Relaxed crystal structures

Li2Pb3Cl8 (C2/m), relaxed in HSEsol:
{"group": "C2/m", "cell": {"a": 12.854, "b": 8.466, "c": 7.222, "beta": 111.95}, "sites": [["Li", "4i", 0.3349, 0, 0.8854], ["Pb", "2a", 0, 0, 0], ["Pb", "4h", 0, 0.2658, 0.5], ["Cl", "4i", 0.1302, 0, 0.7486], ["Cl", "4i", 0.3712, 0, 0.2387], ["Cl", "8j", 0.1234, 0.259, 0.2425]]}

Li6TlPb8Cl24 (C2), relaxed in HSEsol:
{"group": "C2", "cell": {"a": 12.457, "b": 25.433, "c": 14.577, "beta": 112.64}, "sites": [["Tl", "2a", 0, 0.0901, 0], ["Tl", "2b", 0, 0.4271, 0.5], ["Pb", "2a", 0, 0.246, 0], ["Pb", "2a", 0, 0.4227, 0], ["Pb", "2a", 0, 0.579, 0], ["Pb", "2a", 0, 0.7534, 0], ["Pb", "2a", 0, 0.9119, 0], ["Pb", "2b", 0, 0.0904, 0.5], ["Pb", "2b", 0, 0.2453, 0.5], ["Pb", "2b", 0, 0.5717, 0.5], ["Pb", "2b", 0, 0.7551, 0.5], ["Pb", "2b", 0, 0.9117, 0.5], ["Pb", "4c", 0.0667, -0.0012, 0.2707], ["Pb", "4c", 0.01, 0.3368, 0.2501], ["Pb", "4c", 0.0463, 0.6655, 0.2677], ["Li", "4c", 0.3465, 0.0076, 0.1902], ["Li", "4c", 0.3511, 0.3326, 0.1956], ["Li", "4c", 0.3528, 0.6648, 0.1951], ["Li", "4c", 0.316, -0.004, 0.6994], ["Li", "4c", 0.3264, 0.3333, 0.6949], ["Li", "4c", 0.3201, 0.671, 0.6968], ["Cl", "4c", 0.1336, 0.0094, 0.0972], ["Cl", "4c", 0.1406, 0.3322, 0.1178], ["Cl", "4c", 0.1433, 0.665, 0.1153], ["Cl", "4c", 0.1037, 0.0015, 0.6363], ["Cl", "4c", 0.1191, 0.3303, 0.6277], ["Cl", "4c", 0.1113, 0.6624, 0.6288], ["Cl", "4c", 0.1346, 0.1601, 0.1179], ["Cl", "4c", 0.1403, 0.5, 0.1255], ["Cl", "4c", 0.1371, 0.8332, 0.1265], ["Cl", "4c", 0.1428, 0.1656, 0.6365], ["Cl", "4c", 0.1696, 0.5095, 0.6548], ["Cl", "4c", 0.1252, 0.8328, 0.6327], ["Cl", "4c", 0.1028, 0.0832, 0.8823], ["Cl", "4c", 0.1179, 0.2446, 0.8698], ["Cl", "4c", 0.1237, 0.4243, 0.871], ["Cl", "4c", 0.1062, 0.5892, 0.8603], ["Cl", "4c", 0.1013, 0.7479, 0.8539], ["Cl", "4c", 0.091, 0.9157, 0.849], ["Cl", "4c", 0.121, 0.0987, 0.3704], ["Cl", "4c", 0.1271, 0.2473, 0.3694], ["Cl", "4c", 0.1376, 0.4188, 0.3608], ["Cl", "4c", 0.1356, 0.569, 0.3805], ["Cl", "4c", 0.1404, 0.7583, 0.3852], ["Cl", "4c", 0.1476, 0.9101, 0.3892]]}

Li2Pb3Cl8 (C2/m), no spin, relaxed in HSEsol:
{"group": "C2/m", "cell": {"a": 12.818, "b": 8.471, "c": 7.223, "beta": 111.87}, "sites": [["Li", "4i", 0.3351, 0, 0.8851], ["Pb", "2a", 0, 0, 0], ["Pb", "4h", 0, 0.2657, 0.5], ["Cl", "4i", 0.1302, 0, 0.7481], ["Cl", "4i", 0.3712, 0, 0.239], ["Cl", "8j", 0.1237, 0.2589, 0.2421]]}

Li6AgPb8Cl24 (C2), relaxed in HSEsol:
{"group": "C2", "cell": {"a": 12.776, "b": 25.182, "c": 14.311, "beta": 112.41}, "sites": [["Ag", "2a", 0, 0.2487, 0], ["Ag", "2b", 0, 0.9086, 0.5], ["Pb", "2a", 0, 0.0946, 0], ["Pb", "2a", 0, 0.4206, 0], ["Pb", "2a", 0, 0.578, 0], ["Pb", "2a", 0, 0.7546, 0], ["Pb", "2a", 0, 0.9118, 0], ["Pb", "2b", 0, 0.0863, 0.5], ["Pb", "2b", 0, 0.2439, 0.5], ["Pb", "2b", 0, 0.4217, 0.5], ["Pb", "2b", 0, 0.5783, 0.5], ["Pb", "2b", 0, 0.7641, 0.5], ["Pb", "4c", -0.0066, -0.0082, 0.256], ["Pb", "4c", -0.0006, 0.3315, 0.2424], ["Pb", "4c", 0.0257, 0.668, 0.2629], ["Li", "4c", 0.3498, 0.005, 0.196], ["Li", "4c", 0.3313, 0.3273, 0.1965], ["Li", "4c", 0.3423, 0.6752, 0.1865], ["Li", "4c", 0.3267, -0.0034, 0.6886], ["Li", "4c", 0.3337, 0.3395, 0.6891], ["Li", "4c", 0.3281, 0.6626, 0.6915], ["Cl", "4c", 0.1204, 0.0176, 0.1103], ["Cl", "4c", 0.128, 0.3324, 0.1203], ["Cl", "4c", 0.1382, 0.6677, 0.1173], ["Cl", "4c", 0.1221, -0.005, 0.6172], ["Cl", "4c", 0.1289, 0.3334, 0.6238], ["Cl", "4c", 0.1256, 0.6665, 0.633], ["Cl", "4c", 0.125, 0.1618, 0.1175], ["Cl", "4c", 0.1384, 0.5011, 0.1326], ["Cl", "4c", 0.1323, 0.837, 0.1293], ["Cl", "4c", 0.1327, 0.166, 0.6377], ["Cl", "4c", 0.1338, 0.5011, 0.6348], ["Cl", "4c", 0.1296, 0.8378, 0.6301], ["Cl", "4c", 0.1223, 0.0908, 0.8985], ["Cl", "4c", 0.1205, 0.2496, 0.8891], ["Cl", "4c", 0.1271, 0.4235, 0.8733], ["Cl", "4c", 0.1133, 0.586, 0.8639], ["Cl", "4c", 0.1153, 0.7473, 0.8642], ["Cl", "4c", 0.1217, 0.9061, 0.8712], ["Cl", "4c", 0.1157, 0.0839, 0.3641], ["Cl", "4c", 0.1174, 0.2427, 0.3637], ["Cl", "4c", 0.1227, 0.4181, 0.3708], ["Cl", "4c", 0.1356, 0.5757, 0.3816], ["Cl", "4c", 0.1337, 0.7593, 0.3787], ["Cl", "4c", 0.1254, 0.9191, 0.3781]]}

NaLi6Pb8Cl24 (C2), relaxed in HSEsol:
{"group": "C2", "cell": {"a": 12.718, "b": 25.346, "c": 14.373, "beta": 112.85}, "sites": [["Na", "2a", 0, 0.581, 0], ["Na", "2b", 0, 0.9114, 0.5], ["Pb", "2a", 0, 0.0899, 0], ["Pb", "2a", 0, 0.2508, 0], ["Pb", "2a", 0, 0.4318, 0], ["Pb", "2a", 0, 0.7493, 0], ["Pb", "2a", 0, 0.9074, 0], ["Pb", "2b", 0, 0.0851, 0.5], ["Pb", "2b", 0, 0.2444, 0.5], ["Pb", "2b", 0, 0.4256, 0.5], ["Pb", "2b", 0, 0.5802, 0.5], ["Pb", "2b", 0, 0.762, 0.5], ["Pb", "4c", -0.024, -0.0091, 0.2461], ["Pb", "4c", 0.0019, 0.3376, 0.2511], ["Pb", "4c", 0.0237, 0.6641, 0.2581], ["Li", "4c", 0.349, 0.0091, 0.1951], ["Li", "4c", 0.3401, 0.3229, 0.2006], ["Li", "4c", 0.3336, 0.6768, 0.193], ["Li", "4c", 0.3324, -0.0013, 0.6962], ["Li", "4c", 0.3367, 0.3403, 0.6911], ["Li", "4c", 0.3288, 0.6615, 0.6831], ["Cl", "4c", 0.1194, 0.0154, 0.1139], ["Cl", "4c", 0.1298, 0.3317, 0.1225], ["Cl", "4c", 0.1348, 0.6644, 0.1167], ["Cl", "4c", 0.1265, -0.0045, 0.6179], ["Cl", "4c", 0.1279, 0.3361, 0.6241], ["Cl", "4c", 0.1289, 0.6652, 0.6339], ["Cl", "4c", 0.1247, 0.1578, 0.123], ["Cl", "4c", 0.1398, 0.5036, 0.1293], ["Cl", "4c", 0.1311, 0.8346, 0.1298], ["Cl", "4c", 0.1353, 0.1666, 0.6324], ["Cl", "4c", 0.1334, 0.5027, 0.6358], ["Cl", "4c", 0.1294, 0.8358, 0.6295], ["Cl", "4c", 0.1289, 0.0909, 0.9076], ["Cl", "4c", 0.1305, 0.2532, 0.8789], ["Cl", "4c", 0.1215, 0.4264, 0.8674], ["Cl", "4c", 0.1068, 0.5862, 0.8658], ["Cl", "4c", 0.1219, 0.7437, 0.8693], ["Cl", "4c", 0.1264, 0.9015, 0.8754], ["Cl", "4c", 0.1039, 0.082, 0.3561], ["Cl", "4c", 0.1142, 0.243, 0.3628], ["Cl", "4c", 0.1287, 0.4201, 0.3758], ["Cl", "4c", 0.1381, 0.5755, 0.3843], ["Cl", "4c", 0.1286, 0.7616, 0.3747], ["Cl", "4c", 0.1194, 0.9217, 0.3671]]}

NaLi6Pb8Cl24 (C2), relaxed in HSE06:
{"group": "C2", "cell": {"a": 13.105, "b": 25.597, "c": 14.528, "beta": 112.13}, "sites": [["Na", "2a", 0, 0.5817, 0], ["Na", "2b", 0, 0.9114, 0.5], ["Pb", "2a", 0, 0.0881, 0], ["Pb", "2a", 0, 0.2503, 0], ["Pb", "2a", 0, 0.4324, 0], ["Pb", "2a", 0, 0.7503, 0], ["Pb", "2a", 0, 0.9074, 0], ["Pb", "2b", 0, 0.0853, 0.5], ["Pb", "2b", 0, 0.2445, 0.5], ["Pb", "2b", 0, 0.4248, 0.5], ["Pb", "2b", 0, 0.5802, 0.5], ["Pb", "2b", 0, 0.7627, 0.5], ["Pb", "4c", -0.0089, -0.0098, 0.2533], ["Pb", "4c", 0.0041, 0.3376, 0.2515], ["Pb", "4c", 0.0122, 0.6641, 0.2534], ["Li", "4c", 0.3596, 0.0077, 0.1982], ["Li", "4c", 0.3374, 0.3258, 0.1991], ["Li", "4c", 0.3244, 0.6796, 0.1942], ["Li", "4c", 0.327, -0.0006, 0.6944], ["Li", "4c", 0.3326, 0.3372, 0.6888], ["Li", "4c", 0.326, 0.6624, 0.678], ["Cl", "4c", 0.1191, 0.0141, 0.1115], ["Cl", "4c", 0.1299, 0.3309, 0.1226], ["Cl", "4c", 0.1322, 0.6657, 0.1191], ["Cl", "4c", 0.1242, -0.0039, 0.6204], ["Cl", "4c", 0.1271, 0.3353, 0.6251], ["Cl", "4c", 0.1308, 0.6648, 0.6311], ["Cl", "4c", 0.1205, 0.1569, 0.1196], ["Cl", "4c", 0.1309, 0.504, 0.1291], ["Cl", "4c", 0.1279, 0.8345, 0.1293], ["Cl", "4c", 0.1298, 0.1665, 0.6314], ["Cl", "4c", 0.1291, 0.5019, 0.634], ["Cl", "4c", 0.1257, 0.8359, 0.6293], ["Cl", "4c", 0.1223, 0.088, 0.904], ["Cl", "4c", 0.1256, 0.2526, 0.8752], ["Cl", "4c", 0.1203, 0.4249, 0.8671], ["Cl", "4c", 0.1113, 0.5855, 0.8691], ["Cl", "4c", 0.1223, 0.747, 0.8705], ["Cl", "4c", 0.1227, 0.9052, 0.872], ["Cl", "4c", 0.1114, 0.083, 0.3632], ["Cl", "4c", 0.1161, 0.2439, 0.3653], ["Cl", "4c", 0.1256, 0.4214, 0.3738], ["Cl", "4c", 0.1301, 0.5764, 0.3777], ["Cl", "4c", 0.1261, 0.7591, 0.373], ["Cl", "4c", 0.1227, 0.918, 0.3712]]}

NaLi6Pb8Cl24 (P-1), relaxed in HSEsol:
{"group": "P-1", "cell": {"a": 14.309, "b": 14.283, "c": 14.46, "alpha": 132.81, "beta": 81.88, "gamma": 80.59}, "sites": [["Na", "2i", 0.237, 0.1299, 0.9491], ["Pb", "1a", 0, 0, 0], ["Pb", "1d", 0.5, 0, 0], ["Pb", "2i", 0.0026, 0.6579, 0.338], ["Pb", "2i", 0.4791, 0.7151, 0.3888], ["Pb", "2i", 0.229, 0.4643, 0.609], ["Pb", "2i", 0.2209, 0.7985, 0.2902], ["Pb", "2i", 0.7241, 0.4994, 0.6612], ["Pb", "2i", 0.7227, 0.1661, 0.9881], ["Pb", "2i", 0.7308, 0.8135, 0.3045], ["Li", "2i", 0.0733, 0.355, 0.3596], ["Li", "2i", 0.0741, 1.0238, 0.6952], ["Li", "2i", 0.0646, 0.6694, 0.0439], ["Li", "2i", 0.5549, 0.3325, 0.3386], ["Li", "2i", 0.5599, 1.0018, 0.6877], ["Li", "2i", 0.5547, 0.6554, 0.0157], ["Cl", "2i", 0.1202, 0.3935, 0.2225], ["Cl", "2i", 0.1034, 0.0884, 0.57], ["Cl", "2i", 0.098, 0.7656, 0.8966], ["Cl", "2i", 0.607, 0.4363, 0.2688], ["Cl", "2i", 0.6281, 0.078, 0.593], ["Cl", "2i", 0.6092, 0.761, 0.9442], ["Cl", "2i", 0.1052, 0.577, 0.5446], ["Cl", "2i", 0.1139, 0.223, 0.875], ["Cl", "2i", 0.1042, 0.883, 0.1977], ["Cl", "2i", 0.6195, 0.6554, 0.6268], ["Cl", "2i", 0.6226, 0.3015, 0.9349], ["Cl", "2i", 0.6084, 0.9954, 0.3082], ["Cl", "2i", 0.1179, 0.0958, 0.1323], ["Cl", "2i", 0.1394, 0.7822, 0.4784], ["Cl", "2i", 0.1304, 0.4582, 0.8071], ["Cl", "2i", 0.6398, 0.1054, 0.1308], ["Cl", "2i", 0.6461, 0.7735, 0.4734], ["Cl", "2i", 0.6263, 0.4328, 0.7939], ["Cl", "2i", 0.1406, 0.2777, 0.4501], ["Cl", "2i", 0.1194, 0.9414, 0.8126], ["Cl", "2i", 0.1415, 0.5893, 0.125], ["Cl", "2i", 0.6332, 0.3273, 0.4698], ["Cl", "2i", 0.6321, 0.9875, 0.8187], ["Cl", "2i", 0.6094, 0.6649, 0.1698]]}

NaLi6Pb8Cl24 (P-1), relaxed in HSEsol:
{"group": "P-1", "cell": {"a": 14.278, "b": 15.669, "c": 15.722, "alpha": 141.6, "beta": 83.08, "gamma": 82.48}, "sites": [["Na", "2i", 0.2373, 0.114, 0.9334], ["Pb", "1a", 0, 0, 0], ["Pb", "1d", 0.5, 0, 0], ["Pb", "2i", 0.0073, 0.6567, 0.3235], ["Pb", "2i", 0.4932, 0.6737, 0.3473], ["Pb", "2i", 0.2566, 0.3894, 0.5546], ["Pb", "2i", 0.2433, 0.7821, 0.2802], ["Pb", "2i", 0.7343, 0.4764, 0.6317], ["Pb", "2i", 0.746, 0.123, 0.9465], ["Pb", "2i", 0.7461, 0.7545, 0.2374], ["Li", "2i", 0.0423, 0.3407, 0.3992], ["Li", "2i", 0.0589, 0.0373, 0.6693], ["Li", "2i", 0.0634, 0.6604, 0.0385], ["Li", "2i", 0.573, 0.3383, 0.3767], ["Li", "2i", 0.5531, 0.0142, 0.7303], ["Li", "2i", 0.5545, 0.6736, 0.0591], ["Cl", "2i", 0.1254, 0.4242, 0.2249], ["Cl", "2i", 0.1112, 0.0762, 0.5533], ["Cl", "2i", 0.1133, 0.7772, 0.8976], ["Cl", "2i", 0.6479, 0.4226, 0.2154], ["Cl", "2i", 0.6383, 0.0862, 0.5447], ["Cl", "2i", 0.626, 0.7656, 0.9021], ["Cl", "2i", 0.1245, 0.5131, 0.5118], ["Cl", "2i", 0.1125, 0.2066, 0.8647], ["Cl", "2i", 0.1168, 0.8598, 0.1965], ["Cl", "2i", 0.6066, 0.5585, 0.5467], ["Cl", "2i", 0.619, 0.2025, 0.8605], ["Cl", "2i", 0.6208, 0.863, 0.1937], ["Cl", "2i", 0.1158, 0.1343, 0.141], ["Cl", "2i", 0.1447, 0.7887, 0.4685], ["Cl", "2i", 0.1425, 0.4631, 0.7897], ["Cl", "2i", 0.6473, 0.1285, 0.1218], ["Cl", "2i", 0.6353, 0.8106, 0.4803], ["Cl", "2i", 0.6359, 0.4713, 0.8082], ["Cl", "2i", 0.1192, 0.2295, 0.4312], ["Cl", "2i", 0.1087, 0.9168, 0.7973], ["Cl", "2i", 0.1308, 0.5481, 0.0754], ["Cl", "2i", 0.6337, 0.2461, 0.4322], ["Cl", "2i", 0.6294, 0.9026, 0.7637], ["Cl", "2i", 0.6165, 0.5811, 0.1129]]}
